Relaxed crystal structures

Pd5Bi (Cmme), relaxed in r2SCAN:
{"group": "Cmme", "cell": {"a": 5.718, "b": 7.91, "c": 8.692}, "sites": [["Pd", "4a", 0.25, 0, 0], ["Pd", "4g", 0, 0.25, 0.173], ["Pd", "4g", 0, 0.25, 0.4945], ["Pd", "8l", 0.25, 0, 0.3393], ["Bi", "4g", 0, 0.25, 0.823]]}

YPd2Pb (Fm-3m), relaxed in r2SCAN:
{"group": "Fm-3m", "cell": {"a": 6.842}, "sites": [["Y", "4a", 0, 0, 0], ["Pb", "4b", 0.5, 0.5, 0.5], ["Pd", "8c", 0.25, 0.25, 0.25]]}

Pd3Bi2 (P-6m2), relaxed in r2SCAN:
{"group": "P-6m2", "cell": {"a": 4.586, "c": 5.738}, "sites": [["Pd", "2g", 0, 0, 0.2542], ["Bi", "1c", "1/3", "2/3", 0], ["Bi", "1f", "2/3", "1/3", 0.5], ["Pd", "1e", "2/3", "1/3", 0]]}

NiPd2Bi2 (P-6m2), relaxed in r2SCAN:
{"group": "P-6m2", "cell": {"a": 4.443, "c": 5.671}, "sites": [["Pd", "2g", 0, 0, 0.2511], ["Bi", "1c", "1/3", "2/3", 0], ["Bi", "1f", "2/3", "1/3", 0.5], ["Ni", "1e", "2/3", "1/3", 0]]}

Pd5Bi4 (Pmm2), relaxed in r2SCAN:
{"group": "Pmm2", "cell": {"a": 4.355, "b": 5.816, "c": 7.665}, "sites": [["Pd", "2g", 0, 0.2626, 0], ["Pd", "2h", 0.5, 0.2477, 0.4937], ["Pd", "1a", 0, 0, 0.6692], ["Bi", "1a", 0, 0, 0.3137], ["Bi", "1c", 0.5, 0, 0.8776], ["Bi", "1b", 0, 0.5, 0.6564], ["Bi", "1d", 0.5, 0.5, 0.1741]]}

PdBi (Cmcm), relaxed in r2SCAN:
{"group": "Cmcm", "cell": {"a": 3.649, "b": 10.637, "c": 4.428}, "sites": [["Bi", "4c", 0, 0.1402, 0.25], ["Pd", "4c", 0, 0.4151, 0.25]]}

Pd3Bi2 (Pmmn), relaxed in r2SCAN:
{"group": "Pmmn", "origin": 2, "cell": {"a": 4.432, "b": 5.851, "c": 7.82}, "sites": [["Pd", "4e", 0.25, 0.511, 0.2546], ["Pd", "2a", 0.25, 0.25, 0.9213], ["Bi", "2a", 0.25, 0.25, 0.5628], ["Bi", "2b", 0.25, 0.75, 0.8719]]}

Pd5PtBi4 (Pmm2), no spin, relaxed in r2SCAN:
{"group": "Pmm2", "cell": {"a": 4.447, "b": 5.889, "c": 7.789}, "sites": [["Pd", "2g", 0, 0.2632, 0.2546], ["Pd", "2h", 0.5, 0.2388, 0.7476], ["Pt", "1a", 0, 0, 0.9223], ["Pd", "1d", 0.5, 0.5, 0.0828], ["Bi", "1a", 0, 0, 0.5638], ["Bi", "1d", 0.5, 0.5, 0.441], ["Bi", "1b", 0, 0.5, 0.8764], ["Bi", "1c", 0.5, 0, 0.1312]]}

Pd5PtBi4 (Pmm2), relaxed in r2SCAN:
{"group": "Pmm2", "cell": {"a": 4.447, "b": 5.889, "c": 7.789}, "sites": [["Pd", "2g", 0, 0.2632, 0.2546], ["Pd", "2h", 0.5, 0.2388, 0.7476], ["Pt", "1a", 0, 0, 0.9223], ["Pd", "1d", 0.5, 0.5, 0.0829], ["Bi", "1a", 0, 0, 0.5639], ["Bi", "1d", 0.5, 0.5, 0.4411], ["Bi", "1b", 0, 0.5, 0.8764], ["Bi", "1c", 0.5, 0, 0.1312]]}

Pd5AuBi4 (Pmm2), no spin, relaxed in r2SCAN:
{"group": "Pmm2", "cell": {"a": 4.43, "b": 5.931, "c": 7.91}, "sites": [["Pd", "2g", 0, 0.2667, 0.2546], ["Pd", "2h", 0.5, 0.2387, 0.7479], ["Au", "1a", 0, 0, 0.9215], ["Pd", "1d", 0.5, 0.5, 0.0813], ["Bi", "1a", 0, 0, 0.5537], ["Bi", "1d", 0.5, 0.5, 0.4422], ["Bi", "1b", 0, 0.5, 0.8745], ["Bi", "1c", 0.5, 0, 0.1514]]}

Pd5CuBi4 (Pmm2), no spin, relaxed in r2SCAN:
{"group": "Pmm2", "cell": {"a": 4.441, "b": 5.873, "c": 7.693}, "sites": [["Pd", "2g", 0, 0.2588, 0.2546], ["Pd", "2h", 0.5, 0.2332, 0.7664], ["Cu", "1a", 0, 0, 0.9187], ["Pd", "1d", 0.5, 0.5, 0.092], ["Bi", "1a", 0, 0, 0.5655], ["Bi", "1d", 0.5, 0.5, 0.4513], ["Bi", "1b", 0, 0.5, 0.8834], ["Bi", "1c", 0.5, 0, 0.1271]]}

Pd6Bi3Sb (Pmm2), relaxed in r2SCAN:
{"group": "Pmm2", "cell": {"a": 4.326, "b": 5.791, "c": 7.933}, "sites": [["Pd", "2g", 0, 0.2533, 0.25], ["Pd", "2h", 0.5, 0.239, 0.746], ["Pd", "1a", 0, 0, 0.9307], ["Pd", "1d", 0.5, 0.5, 0.0801], ["Bi", "1a", 0, 0, 0.5645], ["Bi", "1d", 0.5, 0.5, 0.4365], ["Bi", "1b", 0, 0.5, 0.8685], ["Sb", "1c", 0.5, 0, 0.1273]]}
